Relaxed structures: P63/mmc Zr(0001) on P63/mcm Ti5Si3(0001)

16 cells of Zr(0001) on 3 of Ti5Si3(0001), with [2-1-10] along [1-100]; the film is strained by −0.4% and −0.4% in the plane and +0.3% along its normal. The learned potential PET-MAD placed the film on the substrate, for up to three pairs of terminations. DFT then relaxed up to 6 Å on each side of the interface, with the rest of the substrate held and the rest of the film rigid, and the same atoms of each slab alone.

The interface (Si45Ti75Zr80), relaxed in r2SCAN+rVV10:
200
Lattice="0 12.8864 0 -11.16 -6.4432 0 0 0 38.4" pbc="T T F"
Ti -7.443 -4.289 7.266
Ti -3.724 -2.15 7.266
Ti -3.723 2.154 7.266
Ti -7.444 4.294 7.266
Ti -0.004 4.294 7.266
Ti -0.003 8.597 7.266
Si -8.909 -2.541 8.443
Si -4.502 0.001 8.44
Si -8.91 2.546 8.446
Si -1.47 2.546 8.446
Si -5.189 3.902 8.443
Si -8.222 6.444 8.44
Si -0.782 6.444 8.44
Si -5.19 8.989 8.446
Si -1.469 10.345 8.443
Ti -10.235 -4.845 8.684
Ti -6.517 -1.594 8.684
Ti -9.287 0.002 8.685
Ti -1.847 0.002 8.685
Ti -6.515 1.598 8.684
Ti -10.237 4.849 8.684
Ti -2.797 4.849 8.684
Ti -5.567 6.446 8.685
Ti -2.795 8.041 8.684
Ti -7.44 -4.296 9.763
Ti -3.721 -2.147 9.763
Ti -3.72 2.147 9.763
Ti -7.441 4.296 9.763
Ti -0.001 4.296 9.763
Ti 0 8.59 9.763
Si -9.699 -3.914 11.104
Si -5.979 -2.531 11.105
Ti -8.367 -1.609 11.065
Si -10.359 -0.001 11.106
Ti -5.581 -0.002 11.064
Si -2.919 -0.001 11.106
Ti -8.368 1.607 11.064
Ti -0.928 1.607 11.064
Si -5.979 2.529 11.104
Si -9.699 3.912 11.105
Si -2.259 3.912 11.105
Ti -4.647 4.834 11.065
Ti -9.301 6.442 11.064
Si -6.639 6.442 11.106
Ti -1.861 6.442 11.064
Ti -4.649 8.05 11.064
Si -2.259 8.973 11.104
Ti -0.927 11.277 11.065
Ti -7.44 -4.295 12.341
Ti -3.721 -2.148 12.341
Ti -3.72 2.148 12.341
Ti -7.441 4.295 12.341
Ti -0.001 4.295 12.341
Ti 0 8.591 12.341
Ti -10.23 -4.832 13.619
Si -8.899 -2.527 13.619
Ti -6.51 -1.611 13.619
Ti -9.3 0 13.619
Si -4.522 0 13.619
Ti -1.86 0 13.619
Ti -6.51 1.611 13.619
Si -8.899 2.527 13.619
Si -1.459 2.527 13.619
Si -5.179 3.916 13.619
Ti -10.23 4.832 13.619
Ti -2.79 4.832 13.619
Si -8.242 6.443 13.619
Ti -5.58 6.443 13.619
Si -0.802 6.443 13.619
Ti -2.79 8.054 13.619
Si -5.179 8.97 13.619
Si -1.459 10.36 13.619
Ti -7.44 -4.296 14.855
Ti -3.72 2.148 14.939
Ti -7.456 4.279 14.905
Ti -0.007 4.317 14.905
Ti 0 8.592 14.945
Ti -3.697 10.732 14.904
Si -9.686 -3.885 16.088
Si -5.962 -2.556 16.09
Ti -5.638 0.013 16.148
Ti -0.912 1.554 16.148
Ti -4.608 4.878 16.149
Si -6.671 6.44 16.09
Ti -8.343 -1.608 16.169
Si -10.321 0.038 16.173
Si -9.753 3.93 16.175
Ti -9.314 6.466 16.167
Ti -4.661 8.028 16.166
Si -2.247 8.919 16.171
Si -2.991 -0.011 16.251
Ti -8.368 1.694 16.26
Si -5.953 2.597 16.253
Si -2.216 3.859 16.254
Ti -1.791 6.4 16.258
Ti -1.001 11.239 16.261
Ti -7.44 -4.295 17.395
Ti -11.019 -2.083 17.508
Ti -7.565 4.388 17.509
Ti -3.733 10.583 17.506
Ti -3.721 2.148 17.683
Ti -0.005 8.593 17.735
Ti -10.259 -4.726 18.509
Ti -6.406 -1.64 18.512
Si -4.424 -0.123 18.532
Ti -9.067 -0.005 18.532
Si -1.403 2.674 18.532
Si -5.334 3.892 18.533
Ti -10.344 5.038 18.531
Ti -5.66 6.366 18.515
Ti -2.911 7.857 18.529
Ti -1.795 0.059 18.589
Ti -6.494 1.522 18.59
Ti -2.876 4.861 18.592
Si -8.73 -2.531 18.756
Si -8.327 6.593 18.757
Si -5.265 8.825 18.752
Si -8.885 2.59 18.942
Si -0.758 6.401 18.946
Si -1.521 10.343 18.951
Zr -7.436 8.591 20.493
Zr -10.682 -2.454 20.559
Zr -4.228 -2.406 20.559
Zr -7.415 4.868 20.563
Zr -10.195 0.691 21.023
Zr -10.383 3.717 21.019
Zr -1.751 8.484 21.026
Zr -7.641 -1.142 21.069
Zr -4.612 0.602 21.058
Zr -1.937 2.155 21.059
Zr -4.619 3.69 21.06
Zr -10.084 6.849 21.07
Zr -4.604 7.179 21.069
Zr -1.669 -0.901 21.218
Zr -7.393 1.891 21.217
Zr -2.102 5.453 21.22
Zr -5.639 8.749 23.45
Zr -8.476 -2.81 23.471
Zr -11.138 -1.073 23.486
Zr -5.553 -1.09 23.492
Zr -0.009 2.189 23.498
Zr -8.381 3.785 23.485
Zr -5.617 5.356 23.495
Zr -8.209 6.956 23.459
Zr -2.811 10.187 23.491
Zr -0.004 8.591 23.606
Zr -8.386 0.519 23.681
Zr -2.826 0.562 23.652
Zr -5.554 2.166 23.653
Zr -2.794 3.724 23.652
Zr -11.146 5.369 23.68
Zr -2.805 6.996 23.686
Zr -10.232 -5.901 26.134
Zr -7.442 -4.29 26.134
Zr -10.232 -2.68 26.134
Zr -4.652 -2.68 26.134
Zr -7.442 -1.069 26.134
Zr -1.862 -1.069 26.134
Zr -10.232 0.542 26.134
Zr -4.652 0.542 26.134
Zr -7.442 2.153 26.134
Zr -1.862 2.153 26.134
Zr -10.232 3.764 26.134
Zr -4.652 3.764 26.134
Zr -7.442 5.374 26.134
Zr -1.862 5.374 26.134
Zr -4.652 6.985 26.134
Zr -1.862 8.596 26.134
Zr -8.374 -2.688 28.747
Zr -5.584 -1.077 28.747
Zr -8.374 0.534 28.747
Zr -2.794 0.534 28.747
Zr -5.584 2.145 28.747
Zr -0.004 2.145 28.747
Zr -8.374 3.755 28.747
Zr -2.794 3.755 28.747
Zr -5.584 5.366 28.747
Zr -0.004 5.366 28.747
Zr -8.374 6.977 28.747
Zr -2.794 6.977 28.747
Zr -5.584 8.588 28.747
Zr -0.004 8.588 28.747
Zr -2.794 10.198 28.747
Zr -0.004 11.809 28.747
Zr -10.248 -5.914 31.179
Zr -7.458 -4.303 31.179
Zr -10.248 -2.693 31.179
Zr -4.668 -2.693 31.179
Zr -7.458 -1.082 31.179
Zr -1.878 -1.082 31.179
Zr -10.248 0.529 31.179
Zr -4.668 0.529 31.179
Zr -7.458 2.14 31.179
Zr -1.878 2.14 31.179
Zr -10.248 3.751 31.179
Zr -4.668 3.75 31.179
Zr -7.458 5.361 31.179
Zr -1.878 5.361 31.179
Zr -4.668 6.972 31.179
Zr -1.878 8.583 31.179

The strained slab of P63/mmc Zr(0001) alone (Zr80), relaxed in r2SCAN+rVV10:
80
Lattice="0 12.8864 0 -11.16 -6.4432 0 0 0 24" pbc="T T F"
Zr -4.653 0.559 6.949
Zr -10.225 -5.877 6.957
Zr -7.438 -4.276 6.952
Zr -10.233 -2.665 6.951
Zr -4.645 -2.657 6.957
Zr -1.86 -1.055 6.953
Zr -7.438 -1.043 6.954
Zr -10.226 0.566 6.958
Zr -7.44 2.166 6.953
Zr -1.855 2.178 6.955
Zr -10.233 3.78 6.95
Zr -4.645 3.785 6.958
Zr -7.437 5.399 6.954
Zr -1.862 5.388 6.95
Zr -4.652 7 6.951
Zr -1.857 8.62 6.956
Zr -8.374 -2.672 9.359
Zr -5.585 -1.061 9.366
Zr -8.375 0.549 9.371
Zr -2.795 0.55 9.358
Zr -5.585 2.16 9.364
Zr -0.004 2.159 9.37
Zr -8.374 3.772 9.358
Zr -2.794 3.771 9.37
Zr -5.585 5.381 9.367
Zr -0.005 5.382 9.36
Zr -8.374 6.993 9.369
Zr -2.794 6.992 9.361
Zr -5.583 8.604 9.363
Zr -0.005 8.605 9.368
Zr -2.795 10.214 9.37
Zr -0.004 11.827 9.362
Zr -10.235 -5.893 12.001
Zr -7.445 -4.282 12.001
Zr -10.235 -2.672 12.001
Zr -4.655 -2.672 12.001
Zr -7.445 -1.061 12.001
Zr -1.865 -1.061 12.001
Zr -10.235 0.55 12.001
Zr -4.655 0.55 12.001
Zr -7.445 2.161 12.001
Zr -1.865 2.161 12.001
Zr -10.235 3.772 12.001
Zr -4.655 3.772 12.001
Zr -7.445 5.382 12.001
Zr -1.865 5.382 12.001
Zr -4.655 6.993 12.001
Zr -1.865 8.604 12.001
Zr -8.377 -2.68 14.614
Zr -5.587 -1.069 14.614
Zr -8.377 0.542 14.614
Zr -2.797 0.542 14.614
Zr -5.587 2.153 14.614
Zr -0.007 2.153 14.614
Zr -8.377 3.763 14.614
Zr -2.797 3.763 14.614
Zr -5.587 5.374 14.614
Zr -0.007 5.374 14.614
Zr -8.377 6.985 14.614
Zr -2.797 6.985 14.614
Zr -5.587 8.596 14.614
Zr -0.007 8.596 14.614
Zr -2.797 10.207 14.614
Zr -0.007 11.817 14.614
Zr -10.251 -5.906 17.046
Zr -7.461 -4.295 17.046
Zr -10.251 -2.685 17.046
Zr -4.671 -2.685 17.046
Zr -7.461 -1.074 17.046
Zr -1.881 -1.074 17.046
Zr -10.251 0.537 17.046
Zr -4.671 0.537 17.046
Zr -7.461 2.148 17.046
Zr -1.881 2.148 17.046
Zr -10.251 3.759 17.046
Zr -4.671 3.759 17.046
Zr -7.461 5.369 17.046
Zr -1.881 5.369 17.046
Zr -4.671 6.98 17.046
Zr -1.881 8.591 17.046

The interface (Si45Ti75Zr80), relaxed in r2SCAN+rVV10:
200
Lattice="0 12.8864 0 -11.16 -6.4432 0 0 0 38.4" pbc="T T F"
Ti -7.443 -4.29 7.126
Ti -3.724 2.153 7.126
Ti -0.004 8.596 7.126
Si -8.892 -2.551 8.284
Si -4.502 0.02 8.279
Si -8.926 2.535 8.28
Si -1.486 2.535 8.28
Si -5.172 3.892 8.284
Si -8.222 6.463 8.279
Si -0.782 6.463 8.279
Si -5.206 8.978 8.28
Si -1.452 10.335 8.284
Ti -10.232 -4.871 8.511
Ti -6.543 -1.584 8.513
Ti -9.266 0.019 8.512
Ti -1.826 0.019 8.512
Ti -6.512 1.572 8.511
Ti -10.262 4.86 8.513
Ti -2.822 4.86 8.513
Ti -5.546 6.462 8.512
Ti -2.792 8.015 8.511
Ti -3.723 -2.147 9.457
Ti -7.443 4.296 9.457
Ti -0.003 4.296 9.457
Ti -7.439 -4.295 9.609
Ti -3.719 2.148 9.609
Ti 0.001 8.591 9.609
Si -9.715 -3.899 10.898
Si -5.96 -2.525 10.899
Ti -8.363 -1.612 10.874
Si -10.365 -0.021 10.899
Ti -5.581 0.005 10.874
Si -2.925 -0.021 10.899
Ti -8.373 1.605 10.873
Ti -0.933 1.605 10.873
Si -5.995 2.544 10.898
Si -9.68 3.919 10.899
Si -2.24 3.919 10.899
Ti -4.643 4.831 10.874
Ti -9.301 6.448 10.874
Si -6.645 6.422 10.899
Ti -1.861 6.448 10.874
Ti -4.653 8.048 10.873
Si -2.275 8.988 10.898
Ti -0.923 11.274 10.874
Ti -7.441 -4.295 12.147
Ti -3.721 2.148 12.147
Ti -0.001 8.591 12.147
Ti -3.721 -2.148 12.15
Ti -7.441 4.295 12.15
Ti -0.001 4.295 12.15
Ti -10.23 -4.832 13.423
Si -8.899 -2.527 13.423
Ti -6.51 -1.611 13.423
Ti -9.3 0 13.423
Si -4.522 0 13.423
Ti -1.86 0 13.423
Ti -6.51 1.611 13.423
Si -8.899 2.527 13.423
Si -1.459 2.527 13.423
Si -5.179 3.916 13.423
Ti -10.23 4.832 13.423
Ti -2.79 4.832 13.423
Si -8.242 6.443 13.423
Ti -5.58 6.443 13.423
Si -0.802 6.443 13.423
Ti -2.79 8.054 13.423
Si -5.179 8.97 13.423
Si -1.459 10.36 13.423
Ti -3.721 -2.148 14.69
Ti -3.727 2.149 14.704
Ti -11.158 2.151 14.704
Ti -7.439 4.297 14.712
Ti 0.001 4.296 14.713
Ti -7.439 8.585 14.704
Si -5.961 -2.525 15.941
Ti -8.354 -1.557 15.934
Si -2.927 -0.019 15.94
Ti -0.894 1.574 15.934
Si -6.027 2.529 15.947
Si -9.678 3.956 15.944
Si -6.616 6.405 15.948
Ti -1.912 6.432 15.932
Si -2.274 8.991 15.943
Si -9.677 -3.869 16.022
Si -10.409 -0.001 16.021
Ti -5.586 -0.007 15.984
Ti -8.418 1.637 16.028
Si -2.235 3.874 16.019
Ti -4.647 4.783 16.026
Ti -9.255 6.472 16.029
Ti -4.641 8.054 15.987
Ti -0.933 11.286 15.985
Ti -3.815 2.089 17.226
Ti -7.341 8.541 17.228
Ti -0.007 8.705 17.225
Ti -3.722 -2.145 17.296
Ti -0.001 4.297 17.399
Ti -7.441 4.3 17.455
Si -8.894 -2.6 18.336
Si -1.529 2.561 18.333
Ti -10.298 4.928 18.349
Si -0.742 6.487 18.335
Ti -10.26 -4.853 18.434
Ti -6.535 -1.694 18.427
Ti -9.266 -0.011 18.434
Ti -1.923 0.067 18.432
Ti -6.559 1.509 18.358
Ti -2.796 4.869 18.43
Ti -5.469 6.458 18.357
Ti -2.707 8.078 18.433
Si -4.566 -0.065 18.695
Si -8.87 2.549 18.722
Si -5.21 3.938 18.722
Si -8.242 6.41 18.732
Si -5.102 8.969 18.692
Si -1.493 10.435 18.687
Ti -7.459 -4.28 19.701
Ti -3.707 2.164 19.692
Ti -0.002 8.573 19.689
Zr -3.712 10.735 20.321
Zr -9.262 -2.148 20.987
Zr -6.349 -0.275 20.979
Zr -0.964 2.659 20.983
Zr -6.443 2.792 21.001
Zr -9.249 4.201 20.993
Zr -6.626 5.924 21.01
Zr -0.951 5.951 20.985
Zr -4.031 7.548 20.99
Zr -0.799 12.081 20.989
Zr -9.054 1.048 21.148
Zr -3.812 4.537 21.144
Zr -9.457 7.322 21.152
Zr -6.291 -3.249 21.706
Zr -3.411 0.649 21.691
Zr -1.442 9.063 21.707
Zr -7.447 4.3 23.576
Zr -10.202 -3.69 23.659
Zr -4.816 -0.713 23.736
Zr -10.312 -0.527 23.653
Zr -7.416 1.145 23.691
Zr -10.187 2.695 23.662
Zr -4.676 2.724 23.651
Zr -1.827 4.234 23.663
Zr -10.189 5.853 23.7
Zr -4.723 5.896 23.698
Zr -7.461 7.493 23.654
Zr -4.414 9.088 23.73
Zr -1.95 10.974 23.724
Zr -7.585 -1.937 23.794
Zr -1.623 1.089 23.785
Zr -1.975 7.3 23.794
Zr -9.305 -5.359 26.277
Zr -6.515 -3.748 26.277
Zr -9.305 -2.137 26.277
Zr -3.725 -2.137 26.277
Zr -6.515 -0.527 26.277
Zr -0.935 -0.527 26.277
Zr -9.305 1.084 26.277
Zr -3.725 1.084 26.277
Zr -6.515 2.695 26.277
Zr -0.935 2.695 26.277
Zr -9.305 4.306 26.277
Zr -3.725 4.306 26.277
Zr -6.515 5.917 26.277
Zr -0.935 5.917 26.277
Zr -3.725 7.527 26.277
Zr -0.935 9.138 26.277
Zr -10.238 -3.757 28.89
Zr -7.447 -2.146 28.89
Zr -10.238 -0.535 28.89
Zr -4.657 -0.535 28.89
Zr -7.447 1.076 28.89
Zr -1.867 1.076 28.89
Zr -10.238 2.687 28.89
Zr -4.657 2.687 28.89
Zr -7.447 4.297 28.89
Zr -1.867 4.298 28.89
Zr -10.238 5.908 28.89
Zr -4.657 5.908 28.89
Zr -7.447 7.519 28.89
Zr -1.867 7.519 28.89
Zr -4.657 9.13 28.89
Zr -1.867 10.741 28.89
Zr -9.321 -5.372 31.323
Zr -6.531 -3.761 31.323
Zr -9.321 -2.151 31.323
Zr -3.741 -2.151 31.323
Zr -6.531 -0.54 31.323
Zr -0.951 -0.54 31.323
Zr -9.321 1.071 31.323
Zr -3.741 1.071 31.323
Zr -6.531 2.682 31.323
Zr -0.951 2.682 31.323
Zr -9.321 4.293 31.323
Zr -3.741 4.293 31.323
Zr -6.531 5.904 31.323
Zr -0.951 5.904 31.323
Zr -3.741 7.514 31.323
Zr -0.951 9.125 31.323

The interface (Si45Ti75Zr80), relaxed in r2SCAN+rVV10:
200
Lattice="0 12.8864 0 -11.16 -6.4432 0 0 0 38.4" pbc="T T F"
Si -8.886 -2.504 7.575
Si -4.543 0.001 7.573
Si -8.886 2.508 7.574
Si -1.446 2.507 7.574
Si -5.166 3.939 7.575
Si -8.263 6.444 7.573
Si -0.823 6.444 7.573
Si -5.166 8.951 7.574
Si -1.446 10.382 7.575
Ti -10.249 -4.869 7.669
Ti -6.53 -1.569 7.673
Ti -9.253 0.003 7.674
Ti -1.813 0.003 7.674
Ti -6.529 1.574 7.669
Ti -10.251 4.874 7.673
Ti -2.811 4.874 7.673
Ti -5.533 6.446 7.674
Ti -2.809 8.018 7.669
Ti -7.439 -4.295 8.639
Ti -3.721 -2.147 8.638
Ti -3.72 2.148 8.639
Ti -7.441 4.296 8.638
Ti -0.001 4.296 8.638
Ti 0 8.591 8.639
Si -9.692 -3.901 10.055
Si -5.972 -2.543 10.057
Ti -8.361 -1.599 10.095
Si -10.374 0 10.057
Ti -5.595 -0.001 10.092
Si -2.935 0 10.057
Ti -8.362 1.597 10.094
Ti -0.922 1.597 10.094
Si -5.972 2.542 10.055
Si -9.692 3.9 10.057
Si -2.252 3.9 10.057
Ti -4.641 4.844 10.095
Ti -9.315 6.442 10.092
Si -6.654 6.443 10.057
Ti -1.875 6.442 10.092
Ti -4.643 8.041 10.094
Si -2.252 8.985 10.055
Ti -0.921 11.288 10.095
Ti -7.44 -4.295 11.327
Ti -3.72 -2.149 11.327
Ti -3.72 2.148 11.327
Ti -7.44 4.295 11.327
Ti 0 4.295 11.327
Ti 0 8.591 11.327
Ti -10.23 -4.832 12.607
Si -8.899 -2.527 12.607
Ti -6.51 -1.611 12.607
Ti -9.3 0 12.607
Si -4.522 0 12.607
Ti -1.86 0 12.607
Ti -6.51 1.611 12.607
Si -8.899 2.527 12.607
Si -1.459 2.527 12.607
Si -5.179 3.916 12.607
Ti -10.23 4.832 12.607
Ti -2.79 4.832 12.607
Si -8.242 6.443 12.607
Ti -5.58 6.443 12.607
Si -0.802 6.443 12.607
Ti -2.79 8.054 12.607
Si -5.179 8.97 12.607
Si -1.459 10.36 12.607
Ti -7.436 -4.274 13.884
Ti -3.721 -2.147 13.905
Ti -3.702 2.135 13.882
Ti -7.442 4.297 13.856
Ti 0 4.295 13.882
Ti -0.02 8.582 13.884
Si -9.71 -3.906 15.131
Si -10.359 -0.013 15.131
Ti -8.337 1.584 15.102
Si -5.942 2.547 15.138
Si -9.71 3.876 15.143
Si -2.251 3.923 15.126
Ti -4.639 4.881 15.102
Ti -9.343 6.43 15.105
Si -6.67 6.47 15.141
Si -5.977 -2.492 15.18
Ti -8.372 -1.608 15.185
Ti -5.549 0.02 15.176
Si -2.894 -0.021 15.181
Ti -0.931 1.615 15.185
Ti -1.858 6.441 15.187
Ti -4.683 8.077 15.191
Si -2.292 8.957 15.177
Ti -0.935 11.239 15.19
Ti -7.443 4.298 16.338
Ti -7.443 -4.227 16.439
Ti -3.657 2.122 16.434
Ti -0.061 8.551 16.441
Ti -0.005 4.293 16.467
Ti -3.715 10.734 16.514
Si -8.883 2.554 17.546
Si -5.211 3.916 17.545
Ti -10.177 -4.826 17.608
Ti -9.327 0.047 17.609
Ti -6.519 1.613 17.613
Ti -10.225 4.838 17.626
Ti -2.816 4.777 17.608
Si -8.229 6.421 17.556
Ti -5.582 6.434 17.625
Ti -6.501 -1.582 17.741
Ti -1.838 -0.026 17.73
Ti -2.818 8.035 17.736
Si -8.909 -2.48 17.9
Si -4.505 0.023 17.866
Si -1.422 2.504 17.911
Si -0.839 6.41 17.903
Si -5.202 8.972 17.917
Si -1.454 10.325 17.923
Ti -7.442 4.296 18.733
Ti -10.99 2.19 18.903
Ti -3.864 2.258 18.906
Ti -7.485 8.434 18.906
Ti -3.734 -2.121 19.071
Ti -0.004 4.29 19.125
Zr -8.414 -0.79 20.291
Zr -0.189 1.216 20.279
Zr -2.568 5.984 20.285
Zr -5.752 0.678 20.401
Zr -5.219 7.503 20.432
Zr -0.168 11.031 20.438
Zr -8.46 2.438 20.52
Zr -5.328 4.298 20.516
Zr -8.508 6.121 20.517
Zr -8.818 -3.684 20.837
Zr -5.86 -2.451 20.805
Zr -2.861 -0.163 20.784
Zr -11.03 0.679 20.839
Zr -2.483 3.014 20.824
Zr -2.429 9.015 20.772
Zr -0.002 4.315 21.68
Zr -4.736 2.476 23.002
Zr -7.435 4.297 23.021
Zr -7.229 7.539 23.047
Zr -7.425 1.012 23.126
Zr -10.333 2.853 23.051
Zr -10.262 5.931 23.125
Zr -4.603 5.908 23.135
Zr -7.581 -2.19 23.236
Zr -4.71 -0.555 23.231
Zr -1.832 1.191 23.239
Zr -1.757 7.416 23.234
Zr -1.812 10.797 23.238
Zr -4.591 9.042 23.252
Zr -10.122 -3.991 23.483
Zr -10.083 -0.317 23.484
Zr -2.113 4.293 23.485
Zr -11.148 -5.383 25.822
Zr -8.358 -3.773 25.822
Zr -11.148 -2.162 25.822
Zr -5.568 -2.162 25.822
Zr -8.358 -0.551 25.822
Zr -2.778 -0.551 25.822
Zr -11.148 1.06 25.822
Zr -5.568 1.06 25.822
Zr -8.358 2.671 25.822
Zr -2.778 2.671 25.822
Zr -11.148 4.281 25.822
Zr -5.568 4.281 25.822
Zr -8.358 5.892 25.822
Zr -2.778 5.892 25.822
Zr -5.568 7.503 25.822
Zr -2.778 9.114 25.822
Zr -10.212 -3.779 28.435
Zr -7.422 -2.168 28.435
Zr -10.212 -0.557 28.435
Zr -4.632 -0.557 28.435
Zr -7.422 1.053 28.435
Zr -1.842 1.053 28.435
Zr -10.212 2.664 28.435
Zr -4.632 2.664 28.435
Zr -7.422 4.275 28.435
Zr -1.842 4.275 28.435
Zr -10.212 5.886 28.435
Zr -4.632 5.886 28.435
Zr -7.422 7.497 28.435
Zr -1.842 7.497 28.435
Zr -4.632 9.107 28.435
Zr -1.842 10.718 28.435
Zr -11.145 -5.404 30.867
Zr -8.355 -3.793 30.867
Zr -11.145 -2.182 30.867
Zr -5.565 -2.182 30.867
Zr -8.355 -0.572 30.867
Zr -2.775 -0.572 30.867
Zr -11.145 1.039 30.867
Zr -5.565 1.039 30.867
Zr -8.355 2.65 30.867
Zr -2.775 2.65 30.867
Zr -11.145 4.261 30.867
Zr -5.565 4.261 30.867
Zr -8.355 5.872 30.867
Zr -2.775 5.872 30.867
Zr -5.565 7.482 30.867
Zr -2.775 9.093 30.867
